Relaxed structures from a DFT study of Hf on Al's site in ScAl7N8 (Cm)

They can include metastable forms and reference structures, such as a clean host or a free molecule. Learned potentials proposed many of the starting structures, and made any amorphous part.

A periodic cell (Al27HfN32Sc4, charge +1), relaxed in r2SCAN:
64
Lattice="-5.0116 6.3218 5.4805 5.0116 6.3218 -5.4805 -5.0257 6.3218 -5.484" pbc="T T T"
Al 0.064 11.016 -8.236
N -0.641 9.493 -7.419
Al -2.52 9.428 -7.327
Hf -2.505 12.644 -7.321
N -0.452 12.645 -7.299
Al 0.024 6.323 -5.46
N 1.981 6.323 -5.456
Al -4.99 9.484 -5.461
N -3.038 9.491 -5.473
Sc -0.014 9.493 -5.485
N 2.056 9.507 -5.503
Al -4.991 15.805 -5.461
N -3.038 15.798 -5.474
N -3.015 12.645 -5.372
Al -2.472 7.884 -4.559
Al 2.553 7.95 -4.594
N -0.598 7.814 -4.515
N -5.606 7.996 -4.497
N -5.611 10.95 -4.48
Al -2.475 11.053 -4.491
N -0.593 11.166 -4.493
Al -2.474 14.237 -4.491
N -5.611 14.339 -4.479
N -5.606 17.294 -4.496
N 1.892 4.641 -2.798
Al -0.021 4.721 -2.76
Al -0.021 7.924 -2.759
Al -4.948 7.951 -2.757
N 1.893 8.004 -2.798
N -3.053 4.729 -2.74
N -3.052 7.918 -2.74
Al -4.993 11.044 -2.724
N -3.09 11.042 -2.703
Al 0.021 11.092 -2.728
Al -4.993 14.245 -2.723
N -3.09 14.247 -2.703
Al -2.489 6.323 -1.855
N -0.564 6.323 -1.943
N -5.653 9.474 -1.939
N -0.643 12.645 -1.935
Al -2.439 3.164 -1.827
N -0.531 3.15 -1.821
Al -7.532 9.54 -1.847
Al -2.439 9.482 -1.826
N -0.531 9.495 -1.822
Al -7.457 12.645 -1.831
N -5.541 12.645 -1.827
Al -2.521 12.644 -1.839
N -2.981 6.323 0.014
Sc -0.082 6.323 0.043
Sc -5.027 9.475 -0.004
N -2.957 9.46 -0.021
N -7.974 12.644 -0.013
Sc -0.006 12.644 -0.008
Al -4.928 6.323 0.061
Al -2.458 11.018 0.886
Al -7.483 11.083 0.921
Al -2.462 4.718 0.954
N -5.604 7.801 0.988
Al -2.462 7.928 0.954
N -5.609 11.153 0.966
N -3.085 4.779 2.753
Al -4.99 7.875 2.752
N -3.084 7.867 2.753

A periodic cell (Al27HfN32Sc4, charge -1, atomic moments summing to 1.2 μB), relaxed in r2SCAN:
64
Lattice="-5.0116 6.3218 5.4805 5.0116 6.3218 -5.4805 -5.0257 6.3218 -5.484" pbc="T T T"
Al 0.005 11.047 -8.221
N -0.64 9.484 -7.424
Al -2.515 9.442 -7.343
N -0.499 12.645 -7.283
Hf -2.751 12.645 -7.248
N 1.991 6.323 -5.467
Al -4.966 9.525 -5.471
N -3.011 9.488 -5.47
Sc -0.006 9.483 -5.49
N 2.062 9.521 -5.51
Al -4.965 15.764 -5.471
N -3.011 15.801 -5.47
Al 0.03 6.323 -5.443
N -2.887 12.645 -5.18
Al 2.571 7.961 -4.605
N -0.601 7.817 -4.512
Al -2.472 7.884 -4.549
N -5.588 8.007 -4.519
N -5.612 10.957 -4.481
Al -2.441 11.048 -4.453
N -0.552 11.137 -4.473
Al -2.441 14.241 -4.453
N -5.612 14.332 -4.481
N -5.588 17.282 -4.519
N 1.892 4.581 -2.873
N 1.892 8.064 -2.873
N -3.098 4.723 -2.748
Al -0.001 4.724 -2.73
Al -5.006 7.921 -2.741
N -3.097 7.923 -2.748
Al -0.001 7.922 -2.73
Al -4.985 11.046 -2.744
N -3.084 11.022 -2.672
Al 0.043 11.087 -2.723
Al -4.985 14.243 -2.744
N -3.084 14.268 -2.672
N -0.678 6.323 -2.049
Al -2.536 6.323 -1.865
Al -7.526 9.526 -1.863
N -5.652 9.484 -1.944
N -0.637 12.645 -1.941
N -0.541 3.138 -1.824
Al -2.445 3.184 -1.823
Al -2.445 9.462 -1.823
N -0.541 9.508 -1.824
Al -7.439 12.645 -1.823
N -5.527 12.645 -1.819
Al -2.519 12.645 -1.847
Sc 0.011 6.323 -0.054
Al -4.992 6.323 0.041
N -3.023 6.323 0.009
N -2.95 9.447 -0.029
Sc -5.018 9.484 -0.01
N -7.972 12.645 -0.011
Sc -0.005 12.644 -0.009
Al -2.452 4.74 0.942
Al -2.452 7.905 0.943
Al -2.441 11.006 0.876
Al -7.484 11.083 0.932
N -5.564 7.83 1.008
N -5.613 11.15 0.968
N -3.067 4.79 2.762
Al -4.969 7.881 2.758
N -3.067 7.856 2.762

A periodic cell (Al27HfN32Sc4, charge -3), relaxed in r2SCAN:
64
Lattice="-5.0116 6.3218 5.4805 5.0116 6.3218 -5.4805 -5.0257 6.3218 -5.484" pbc="T T T"
Al -0.038 10.984 -8.266
Al -2.497 9.434 -7.355
N -0.629 9.437 -7.408
N -0.333 12.634 -7.315
Hf -2.766 12.639 -7.219
N -2.924 6.313 -5.475
N -2.971 9.464 -5.474
Sc -0.013 9.453 -5.461
N 2.051 9.524 -5.533
Al -4.932 9.582 -5.519
Al -4.928 15.684 -5.523
N -2.966 15.808 -5.475
Al 0.055 6.314 -5.411
Al -0.02 12.635 -5.42
N -2.858 12.636 -5.209
N -5.562 8.024 -4.585
Al 2.604 7.97 -4.644
N -5.56 17.243 -4.586
N -0.552 7.789 -4.451
Al -2.433 7.867 -4.509
N -5.625 10.96 -4.474
Al -2.459 11.037 -4.475
N -0.57 11.122 -4.468
Al -2.457 14.235 -4.474
N -5.626 14.31 -4.473
N 2.02 4.552 -2.921
N 2.016 8.076 -2.924
N -3.18 4.643 -2.788
Al -5.051 7.962 -2.784
N -3.182 7.985 -2.788
Al -4.982 11.056 -2.757
Al -4.982 14.214 -2.756
N -3.083 11.029 -2.687
Al 0.04 11.064 -2.725
N -3.083 14.243 -2.686
Al 0.049 4.844 -2.581
Al 0.044 7.787 -2.578
N -1.097 6.314 -2.058
Al -2.86 6.314 -1.859
Al -7.508 9.515 -1.877
N -5.64 9.512 -1.929
Al -2.502 12.636 -1.862
N -0.621 12.637 -1.949
N -0.549 3.125 -1.848
Al -2.447 3.187 -1.849
Al -2.449 9.443 -1.849
N -0.552 9.508 -1.849
Al -7.431 12.636 -1.811
N -5.522 12.635 -1.799
Sc -0.135 6.314 -0.256
N -2.962 9.425 -0.054
Sc -5.026 9.497 0.019
Sc -10.01 12.634 -0.02
N -2.994 12.635 -0.012
N -3.108 6.314 0.078
Al -2.405 10.978 0.838
Al -2.461 4.736 0.944
Al -2.462 7.893 0.944
N -5.579 7.828 1.013
Al -7.442 11.083 0.972
N -5.561 11.16 1.03
N -3.07 4.785 2.774
N -3.07 7.843 2.775
Al -4.97 7.888 2.756

A periodic cell (Al27HfN32Sc4, charge -3, atomic moments summing to 1 μB), relaxed in r2SCAN:
64
Lattice="-5.0116 6.3218 5.4805 5.0116 6.3218 -5.4805 -5.0257 6.3218 -5.484" pbc="T T T"
Al -0.031 10.987 -8.253
N -0.614 9.437 -7.391
Hf -2.736 12.645 -7.365
Al -2.485 9.413 -7.332
N -0.318 12.644 -7.311
N -2.943 6.323 -5.473
N 2.031 6.323 -5.476
N -2.995 9.48 -5.471
N 2.07 9.541 -5.532
Al -4.95 9.569 -5.511
Al -4.949 15.72 -5.51
N -2.995 15.81 -5.472
Al 0.071 6.323 -5.373
Sc 0.002 9.464 -5.447
Al -0.032 12.645 -5.407
N -2.876 12.645 -5.266
N -5.568 8.035 -4.568
Al 2.599 7.991 -4.627
N -5.568 17.255 -4.568
N -0.581 7.807 -4.465
Al -2.452 7.882 -4.512
N -5.609 10.975 -4.47
Al -2.463 11.062 -4.486
N -0.579 11.13 -4.461
Al -2.462 14.228 -4.486
N -5.609 14.314 -4.47
N 2.038 4.507 -2.896
N 2.038 8.139 -2.896
N -3.176 4.655 -2.783
Al -5.043 7.98 -2.772
N -3.176 7.99 -2.783
N -3.068 11.039 -2.686
Al -4.968 11.07 -2.741
Al 0.045 11.06 -2.718
Al -4.968 14.22 -2.741
N -3.068 14.25 -2.686
Al 0.05 4.951 -2.638
Al 0.05 7.693 -2.638
N -1.114 6.323 -1.956
Al -2.426 3.204 -1.85
Al -2.425 9.442 -1.85
N -5.625 9.53 -1.91
Al -7.497 9.554 -1.852
Al -2.491 12.645 -1.854
N -0.612 12.645 -1.943
N -0.526 3.167 -1.847
Al -2.881 6.323 -1.829
N -0.526 9.478 -1.847
Al -7.425 12.645 -1.802
N -5.512 12.645 -1.783
Sc -0.06 6.323 -0.201
N -2.941 9.426 -0.052
Sc -5.01 9.503 0.034
Sc -10.023 12.645 -0.01
N -3.13 6.323 0.106
Al -2.454 4.754 0.949
Al -2.454 7.891 0.949
Al -2.413 10.977 0.853
N -5.591 7.837 1.019
Al -7.464 11.085 0.968
N -5.593 11.16 1.015
N -3.062 4.803 2.779
N -3.062 7.843 2.779
Al -4.966 7.907 2.762

A periodic cell (Al27HfN32Sc4, charge -2, atomic moments summing to 0.7 μB), relaxed in r2SCAN:
64
Lattice="-5.0116 6.3218 5.4805 5.0116 6.3218 -5.4805 -5.0257 6.3218 -5.484" pbc="T T T"
Al -0.008 11.045 -8.232
Al -2.512 9.445 -7.358
N -0.638 9.476 -7.436
N -0.49 12.633 -7.289
Hf -2.812 12.602 -7.225
N 1.997 6.327 -5.476
N -2.969 9.469 -5.468
Sc -0.036 9.485 -5.495
N 2.034 9.524 -5.511
Al -4.932 9.601 -5.515
Al -4.961 15.755 -5.474
N -3.007 15.809 -5.463
Al 0.035 6.315 -5.417
N -2.886 12.661 -5.161
Al 2.572 7.974 -4.603
N -0.595 7.816 -4.509
Al -2.465 7.877 -4.54
N -5.584 8.042 -4.535
Al -2.454 11.056 -4.465
N -0.559 11.142 -4.469
Al -2.446 14.248 -4.454
N -5.615 14.339 -4.479
N -5.57 17.29 -4.545
N -5.649 10.953 -4.447
N 1.932 4.554 -2.929
N 1.883 8.065 -2.875
N -3.127 7.931 -2.756
Al -4.99 14.233 -2.752
N -3.114 4.716 -2.746
Al -5.033 7.924 -2.745
Al -0.006 7.925 -2.722
Al -4.998 11.043 -2.734
N -3.095 11.02 -2.677
Al 0.035 11.084 -2.72
N -3.096 14.263 -2.674
Al 0.042 4.736 -2.614
N -0.753 6.365 -2.073
Al -2.579 6.33 -1.868
Al -7.531 9.513 -1.856
N -5.657 9.483 -1.921
Al -2.525 12.646 -1.856
N -0.643 12.639 -1.945
N -0.573 3.097 -1.837
Al -2.46 3.178 -1.823
Al -2.454 9.456 -1.835
N -0.552 9.515 -1.828
Al -7.44 12.639 -1.814
N -5.531 12.64 -1.801
Sc -0.026 6.282 -0.092
Sc -0.005 0.026 -0.011
Al -5.01 6.323 0.032
N -3.04 6.322 0.016
N -2.947 9.441 -0.045
Sc -5.015 9.501 0.019
N -7.968 12.641 -0.002
Al -2.421 11.004 0.847
Al -2.474 4.737 0.95
Al -2.449 7.903 0.939
N -5.563 7.831 1.004
Al -7.47 11.084 0.951
N -5.6 11.155 1.018
N -3.078 4.785 2.775
N -3.07 7.846 2.765
Al -4.975 7.874 2.752

A periodic cell (Al27HfN32Sc4, charge -2, atomic moments summing to 1.7 μB), relaxed in r2SCAN:
64
Lattice="-5.0116 6.3218 5.4805 5.0116 6.3218 -5.4805 -5.0257 6.3218 -5.484" pbc="T T T"
Al -0.022 11.018 -8.237
N -0.624 9.457 -7.402
Al -2.496 9.411 -7.333
Hf -2.754 12.644 -7.33
N -0.455 12.644 -7.318
N -2.963 6.323 -5.481
N 2.015 6.323 -5.467
Al -4.967 9.544 -5.492
N -3.013 9.482 -5.468
Sc -0.005 9.472 -5.461
N 2.064 9.534 -5.525
Al -4.967 15.745 -5.492
N -3.012 15.807 -5.468
Al 0.054 6.323 -5.397
Al -0.024 12.644 -5.438
N -2.918 12.645 -5.235
Al 2.579 7.984 -4.61
N -0.601 7.81 -4.488
Al -2.47 7.881 -4.528
N -5.584 8.025 -4.543
N -5.62 10.968 -4.472
Al -2.461 11.058 -4.476
N -0.577 11.138 -4.47
Al -2.461 14.232 -4.476
N -5.619 14.321 -4.472
N -5.584 17.264 -4.543
N 1.963 4.503 -2.883
N 1.963 8.142 -2.883
N -3.147 4.7 -2.76
Al -5.033 7.949 -2.757
N -3.147 7.945 -2.76
Al 0.047 4.852 -2.697
Al 0.047 7.793 -2.697
N -3.076 11.03 -2.681
Al -4.977 11.059 -2.737
Al 0.038 11.07 -2.721
Al -4.977 14.231 -2.737
N -3.076 14.26 -2.681
N -0.907 6.323 -1.966
N -5.635 9.511 -1.921
Al -7.507 9.556 -1.853
N -0.628 12.645 -1.943
Al -2.436 3.199 -1.84
N -0.532 3.167 -1.842
Al -2.701 6.323 -1.84
Al -2.436 9.446 -1.84
N -0.532 9.478 -1.841
Al -7.436 12.645 -1.808
N -5.521 12.645 -1.796
Al -2.507 12.645 -1.848
Sc -0.036 6.323 -0.1
N -2.948 9.433 -0.045
Sc -5.016 9.495 0.019
Sc -0.008 12.645 -0.004
N -3.098 6.323 0.052
Al -2.466 4.746 0.947
Al -2.466 7.899 0.947
Al -2.432 10.983 0.871
N -5.589 7.829 1.01
Al -7.482 11.086 0.953
N -5.612 11.157 0.992
N -3.07 4.804 2.77
N -3.069 7.841 2.77
Al -4.974 7.897 2.759

A periodic cell (Al27HfN32Sc4, atomic moments summing to 0.6 μB), relaxed in r2SCAN:
64
Lattice="-5.0116 6.3218 5.4805 5.0116 6.3218 -5.4805 -5.0257 6.3218 -5.484" pbc="T T T"
Al 0.03 11.043 -8.224
N -0.639 9.497 -7.415
Al -2.514 9.438 -7.325
Hf -2.618 12.691 -7.303
N -0.472 12.671 -7.29
Al 0.03 6.324 -5.457
N 1.989 6.323 -5.462
Al -4.978 9.503 -5.466
N -3.025 9.481 -5.469
Sc 0.007 9.479 -5.482
N 2.077 9.521 -5.519
Al -4.974 15.791 -5.466
N -3.018 15.789 -5.481
N -2.93 12.596 -5.27
Al -2.464 7.88 -4.552
Al 2.577 7.962 -4.622
N -0.592 7.809 -4.502
N -5.585 8.002 -4.518
N -5.585 10.978 -4.508
Al -2.441 11.03 -4.462
N -0.556 11.14 -4.484
Al -2.457 14.211 -4.48
N -5.62 14.352 -4.47
N -5.605 17.289 -4.5
N 1.912 8.058 -2.873
N 1.873 4.633 -2.796
N -3.08 4.722 -2.753
Al -0.034 4.707 -2.779
Al -4.964 7.944 -2.757
Al -4.979 11.056 -2.753
N -3.064 7.918 -2.74
Al 0.006 7.907 -2.727
N -3.078 11.024 -2.682
Al 0.044 11.084 -2.729
Al -4.987 14.252 -2.729
N -3.083 14.251 -2.692
N -0.624 6.287 -2.004
N -5.647 9.491 -1.962
Al -2.511 6.314 -1.861
Al -7.524 9.544 -1.87
N -0.634 12.639 -1.94
N -0.53 3.142 -1.829
Al -2.438 3.173 -1.837
Al -2.436 9.471 -1.815
N -0.529 9.498 -1.819
Al -7.442 12.65 -1.831
Al -2.514 12.637 -1.844
N -5.529 12.65 -1.827
Al -4.959 6.32 0.048
N -3.004 6.329 0.008
Sc -0.008 6.394 -0.016
Sc -5.027 9.467 -0.027
N -2.958 9.462 -0.014
N -7.967 12.64 -0.015
Sc 0 12.64 -0.009
Al -2.435 4.742 0.934
Al -2.463 7.918 0.949
Al -2.459 11.018 0.9
Al -7.484 11.075 0.918
N -5.61 11.143 0.943
N -5.585 7.809 0.997
N -3.063 4.794 2.746
Al -4.976 7.874 2.753
N -3.073 7.87 2.76

A periodic cell (Al27HfN32Sc4, charge +1), relaxed in r2SCAN:
64
Lattice="-5.0116 6.3218 5.4805 5.0116 6.3218 -5.4805 -5.0257 6.3218 -5.484" pbc="T T T"
Al 0.013 11.051 -8.201
N -0.639 9.475 -7.418
Al -2.523 9.476 -7.325
Al -2.451 12.642 -7.301
N -0.536 12.642 -7.294
Al -2.522 15.806 -7.326
Hf -0.062 6.323 -5.469
N 2.022 6.32 -5.463
Al -4.994 9.468 -5.464
N -3.048 9.49 -5.472
Sc -0.006 9.537 -5.484
N 2.061 9.47 -5.48
N -2.976 12.642 -5.486
Al -4.995 15.816 -5.465
N -3.05 15.795 -5.473
Al -2.513 7.934 -4.509
Al 2.583 7.931 -4.523
N -5.577 7.972 -4.494
N -5.615 10.949 -4.527
Al -2.48 11.085 -4.545
N -0.602 11.173 -4.487
Al -2.481 14.2 -4.546
N -5.615 14.336 -4.527
N -5.577 17.311 -4.493
N -0.629 7.924 -4.417
Al -4.987 11.009 -2.79
Al -4.987 14.273 -2.791
N -3.095 4.723 -2.706
Al 0.039 4.728 -2.673
N 1.942 4.753 -2.724
Al -4.998 7.911 -2.722
N -3.094 7.917 -2.706
Al 0.039 7.912 -2.674
N 1.942 7.887 -2.725
N -3.083 11.052 -2.728
Al 0.018 11.08 -2.734
N -3.084 14.233 -2.729
N -5.589 12.642 -1.985
N -0.623 6.32 -1.946
N -5.651 9.487 -1.937
Al -7.497 12.642 -1.894
Al -2.481 12.642 -1.866
N -0.607 12.642 -1.917
N -0.531 3.138 -1.807
Al -2.443 3.151 -1.822
Al -2.513 6.32 -1.839
Al -2.444 9.489 -1.821
N -0.531 9.502 -1.809
Al -4.983 6.319 0.03
N -3.03 6.32 0.017
Sc -0.019 6.321 0.002
Sc -5.018 9.425 -0.004
N -2.951 9.493 0.002
Sc -9.965 12.642 -0.007
N -7.841 12.641 -0.007
Al -2.465 4.721 0.938
Al -2.465 7.919 0.937
N -5.613 7.787 0.993
Al -7.525 11.027 0.973
Al -2.429 11.031 0.958
N -5.641 11.04 1.064
N -3.091 4.743 2.745
Al -4.994 7.883 2.746
N -3.091 7.898 2.744

A periodic cell (Al27HfN32Sc4, charge -1), relaxed in r2SCAN:
64
Lattice="-5.0116 6.3218 5.4805 5.0116 6.3218 -5.4805 -5.0257 6.3218 -5.484" pbc="T T T"
Al 0.001 11.065 -8.192
N -0.684 9.525 -7.445
Al -2.542 9.488 -7.335
Al -2.465 12.642 -7.319
N -0.561 12.643 -7.305
Al -2.54 15.796 -7.337
Sc -0.017 9.327 -5.507
Al -4.991 9.468 -5.462
N -3.055 9.472 -5.48
N 2.085 9.487 -5.482
N -2.946 12.643 -5.491
Al -4.991 15.817 -5.462
N -3.055 15.811 -5.481
Sc -5.016 12.642 -5.413
Al -2.443 11.056 -4.578
Al -2.444 14.228 -4.576
Al -2.534 7.874 -4.507
Al 2.593 7.95 -4.54
N -5.572 7.99 -4.484
N -5.611 10.934 -4.51
N -0.574 11.12 -4.543
N -5.611 14.351 -4.51
N -5.573 17.295 -4.484
N -0.717 7.812 -4.335
Al -4.993 10.977 -2.753
N -3.06 11.042 -2.76
Al 0.033 11.051 -2.791
N -3.063 14.242 -2.76
Al -4.995 14.309 -2.752
N -3.122 4.733 -2.685
Al -0.006 4.763 -2.675
N 1.912 4.763 -2.743
Al -5.008 7.898 -2.712
N -3.12 7.908 -2.686
Al -0.006 7.875 -2.677
N 1.914 7.878 -2.744
N -5.635 12.642 -2.076
N -5.693 9.438 -1.965
Al -2.411 12.642 -1.953
N -0.563 12.641 -2.018
Al -7.535 12.643 -1.885
N -0.529 3.135 -1.807
Al -2.444 3.162 -1.821
Al -2.517 6.32 -1.812
N -0.631 6.32 -1.843
Al -2.441 9.478 -1.822
N -0.526 9.505 -1.807
Hf -4.854 12.639 -0.217
Al -4.995 6.321 0.023
N -3.038 6.321 0.032
N -2.927 9.476 -0.003
Sc -5.029 9.635 -0.026
N -8.001 12.641 -0.038
N -2.785 12.641 -0.045
Sc -0.061 12.643 -0.038
Al -2.468 4.721 0.929
N -5.586 7.843 0.938
Al -2.469 7.921 0.93
Al -2.42 11.012 0.941
Al -7.547 11.087 0.974
N -5.731 11.148 1.147
N -3.089 4.732 2.73
Al -4.98 7.91 2.69
N -3.091 7.909 2.73

A periodic cell (Al27HfN32Sc4, charge -1, atomic moments summing to 1.2 μB), relaxed in r2SCAN:
64
Lattice="-5.0116 6.3218 5.4805 5.0116 6.3218 -5.4805 -5.0257 6.3218 -5.484" pbc="T T T"
Al 0.005 11.062 -8.204
N -0.687 9.525 -7.454
Al -2.545 9.487 -7.34
Al -2.462 12.642 -7.324
N -0.552 12.642 -7.309
Al -2.545 15.798 -7.34
Sc 0.017 9.387 -5.536
Al -4.998 9.478 -5.457
N -3.062 9.482 -5.485
N 2.111 9.493 -5.482
N -2.951 12.642 -5.5
Al -4.998 15.806 -5.457
N -3.062 15.802 -5.485
Sc -5.02 12.642 -5.427
Al -2.448 11.064 -4.576
Al -2.448 14.22 -4.576
Al -2.536 7.904 -4.515
Al 2.589 7.938 -4.548
N -5.565 7.987 -4.491
N -5.596 10.946 -4.491
N -0.578 11.133 -4.537
N -5.596 14.338 -4.491
N -5.565 17.297 -4.491
N -0.7 7.866 -4.364
N -3.053 11.044 -2.764
Al 0.014 11.057 -2.784
N -3.053 14.241 -2.764
N -3.111 4.729 -2.695
Al 0.004 4.749 -2.683
N 1.915 4.762 -2.747
Al -5.006 7.9 -2.723
N -3.111 7.911 -2.695
Al 0.004 7.891 -2.683
N 1.915 7.879 -2.746
Al -4.982 10.999 -2.713
Al -4.982 14.285 -2.713
N -5.683 12.642 -2.067
N -5.698 9.438 -1.974
N -0.584 12.642 -1.997
N -0.629 6.32 -1.877
Al -7.554 12.642 -1.901
Al -2.45 12.642 -1.905
N -0.527 3.139 -1.806
Al -2.438 3.154 -1.824
Al -2.515 6.32 -1.821
Al -2.438 9.487 -1.825
N -0.527 9.501 -1.806
Sc -4.995 9.575 -0.056
Hf -4.976 12.642 -0.133
Al -4.99 6.32 0.022
N -3.03 6.32 0.027
N -2.9 9.469 -0.001
N -7.957 12.642 -0.031
N -2.817 12.642 -0.009
Sc -0.035 12.642 -0.034
Al -2.452 4.724 0.938
N -5.59 7.829 0.943
Al -2.452 7.916 0.938
Al -2.422 11.024 0.932
Al -7.547 11.058 0.965
N -5.712 11.096 1.117
N -3.108 4.729 2.727
Al -4.997 7.905 2.696
N -3.108 7.911 2.727

A periodic cell (Al27HfN32Sc4, charge -3), relaxed in r2SCAN:
64
Lattice="-5.0116 6.3218 5.4805 5.0116 6.3218 -5.4805 -5.0257 6.3218 -5.484" pbc="T T T"
Al 0.006 11.073 -8.178
N -0.699 9.562 -7.444
Al -2.539 9.493 -7.339
Al -2.461 12.642 -7.315
N -0.554 12.641 -7.286
Al -2.539 15.791 -7.338
Sc 0.011 9.273 -5.532
N -3.055 9.478 -5.483
N 2.122 9.488 -5.477
N -2.938 12.643 -5.49
N -3.056 15.806 -5.483
Al -4.989 9.463 -5.427
Al -4.99 15.82 -5.426
Sc -5.007 12.642 -5.337
Al 2.575 7.906 -4.572
Al -2.407 11.054 -4.588
N -0.549 11.116 -4.56
Al -2.407 14.231 -4.587
Al -2.534 7.904 -4.485
N -5.553 7.985 -4.457
N -5.582 10.916 -4.458
N -5.582 14.366 -4.457
N -5.552 17.298 -4.457
N -0.743 7.899 -4.245
N -3.009 11.031 -2.792
Al 0.004 11.037 -2.802
N -3.009 14.253 -2.791
N -3.119 4.74 -2.656
N 1.921 4.77 -2.737
Al -5.006 7.887 -2.698
N -3.119 7.901 -2.654
N 1.922 7.87 -2.735
Al -4.953 10.97 -2.653
Al -4.954 14.312 -2.653
Al 0.018 4.758 -2.642
Al 0.018 7.883 -2.638
N -5.759 12.641 -2.191
N -5.711 9.398 -1.966
N -0.56 12.642 -2.039
Al -7.607 12.641 -1.939
Al -2.441 12.642 -1.887
N -0.512 3.131 -1.765
Al -2.423 3.15 -1.811
Al -2.49 6.32 -1.789
N -0.604 6.32 -1.79
Al -2.425 9.491 -1.809
N -0.513 9.511 -1.765
Hf -5.222 12.654 -0.292
Sc -5 9.687 -0.055
Al -4.972 6.32 0.036
N -2.889 9.473 0.005
N -7.931 12.642 -0.041
N -2.682 12.643 -0.032
Sc -0.103 12.642 -0.043
N -3.009 6.32 0.055
N -5.561 7.845 0.92
Al -2.437 11.057 0.906
Al -2.441 4.7 0.95
Al -2.442 7.938 0.951
Al -7.543 11.057 0.993
N -5.752 11.066 1.23
N -3.129 4.708 2.72
Al -5.007 7.926 2.678
N -3.128 7.932 2.721

A periodic cell (Al27HfN32Sc4, charge -3, atomic moments summing to 1.1 μB), relaxed in r2SCAN:
64
Lattice="-5.0116 6.3218 5.4805 5.0116 6.3218 -5.4805 -5.0257 6.3218 -5.484" pbc="T T T"
Al 0.013 11.097 -8.21
N -0.685 9.599 -7.484
Al -2.518 9.479 -7.329
Al -2.453 12.641 -7.29
N -0.547 12.639 -7.286
Sc -0.032 9.277 -5.544
N -3.047 9.465 -5.472
N 2.082 9.465 -5.477
N -2.955 12.642 -5.47
N -3.049 15.818 -5.471
Al -4.989 9.433 -5.434
Al -4.989 15.853 -5.438
Sc -5.031 12.64 -5.285
Al -2.431 11.053 -4.567
Al -2.431 14.231 -4.567
N -5.583 7.935 -4.495
Al -2.463 7.894 -4.506
Al 2.553 7.896 -4.549
N -5.606 10.875 -4.482
N -0.571 11.123 -4.546
N -5.607 14.409 -4.492
N -5.583 17.347 -4.492
N -0.675 7.87 -4.214
N -3.039 11.027 -2.772
Al 0.005 11.049 -2.791
N -3.039 14.258 -2.77
N -3.104 4.747 -2.687
N 1.932 4.768 -2.708
Al -4.999 7.857 -2.733
N -3.105 7.892 -2.685
N 1.93 7.871 -2.707
Al -4.995 10.954 -2.66
Al -4.991 14.334 -2.682
Al 0.034 4.761 -2.592
Al 0.033 7.881 -2.59
N -5.671 12.651 -2.289
N -5.699 9.351 -2.01
N -0.597 12.643 -2.006
Al -7.497 12.642 -1.942
Al -2.474 12.641 -1.886
N -0.523 3.12 -1.767
Al -2.437 3.155 -1.811
Al -2.484 6.319 -1.796
Al -7.529 9.482 -1.848
Al -2.439 9.487 -1.812
N -0.525 9.523 -1.768
N -0.599 6.32 -1.747
Hf -5.157 12.644 -0.271
Sc -5.044 9.693 -0.076
N -7.864 12.643 -0.055
Al -4.982 6.322 0.036
N -2.931 9.496 0.004
N -2.891 12.644 -0.028
N -3.017 6.318 0.051
Al -2.46 4.686 0.944
N -5.583 7.842 0.933
Al -2.461 7.952 0.941
Al -2.46 11.066 0.929
Al -7.471 11.068 0.971
N -5.683 11.097 1.265
N -3.118 4.72 2.728
Al -5.007 7.914 2.688
N -3.118 7.92 2.728
Sc -4.968 6.319 5.412

A periodic cell (Al27HfN32Sc4, charge -2, atomic moments summing to 0.5 μB), relaxed in r2SCAN:
64
Lattice="-5.0116 6.3218 5.4805 5.0116 6.3218 -5.4805 -5.0257 6.3218 -5.484" pbc="T T T"
Al -0.004 11.067 -8.193
N -0.696 9.541 -7.449
Al -2.546 9.493 -7.345
Al -2.467 12.642 -7.333
N -0.564 12.642 -7.306
Al -2.546 15.791 -7.344
Sc 0.014 9.308 -5.533
Al -4.997 9.477 -5.45
N -3.063 9.477 -5.489
N 2.123 9.517 -5.487
N -2.936 12.642 -5.502
N -3.063 15.807 -5.489
Sc -5.005 12.642 -5.392
Al -4.997 15.807 -5.45
Al 2.575 7.948 -4.576
Al -2.425 11.052 -4.589
Al -2.425 14.231 -4.589
Al -2.55 7.881 -4.508
N -5.571 7.999 -4.478
N -5.591 10.942 -4.475
N -0.561 11.119 -4.55
N -5.591 14.342 -4.474
N -5.571 17.285 -4.478
N -0.744 7.84 -4.318
N 1.904 4.767 -2.757
N 1.905 7.874 -2.758
N -3.038 11.037 -2.783
Al 0.023 11.049 -2.796
N -3.038 14.247 -2.782
N -3.128 4.737 -2.681
Al -0.011 4.762 -2.678
Al -5.015 7.895 -2.713
N -3.128 7.904 -2.681
Al -0.01 7.878 -2.678
Al -4.974 10.981 -2.695
Al -4.974 14.304 -2.694
N -5.684 12.642 -2.079
N -5.707 9.422 -1.968
N -0.565 12.642 -2.031
Al -7.565 12.642 -1.887
Al -2.423 12.642 -1.94
N -0.524 3.135 -1.798
Al -2.439 3.16 -1.825
Al -2.512 6.321 -1.811
N -0.625 6.32 -1.828
Al -2.438 9.48 -1.825
N -0.524 9.505 -1.798
Hf -4.919 12.642 -0.216
Sc -4.998 9.654 -0.052
Al -4.988 6.32 0.022
N -3.03 6.32 0.035
N -2.889 9.446 -0.006
N -8.015 12.642 -0.037
N -2.716 12.642 -0.05
Sc -0.109 12.642 -0.037
Al -2.449 4.729 0.941
N -5.572 7.842 0.931
Al -2.449 7.912 0.941
Al -2.437 11.014 0.905
Al -7.562 11.081 0.972
N -5.755 11.121 1.163
N -3.102 4.726 2.728
Al -4.989 7.913 2.684
N -3.102 7.915 2.728
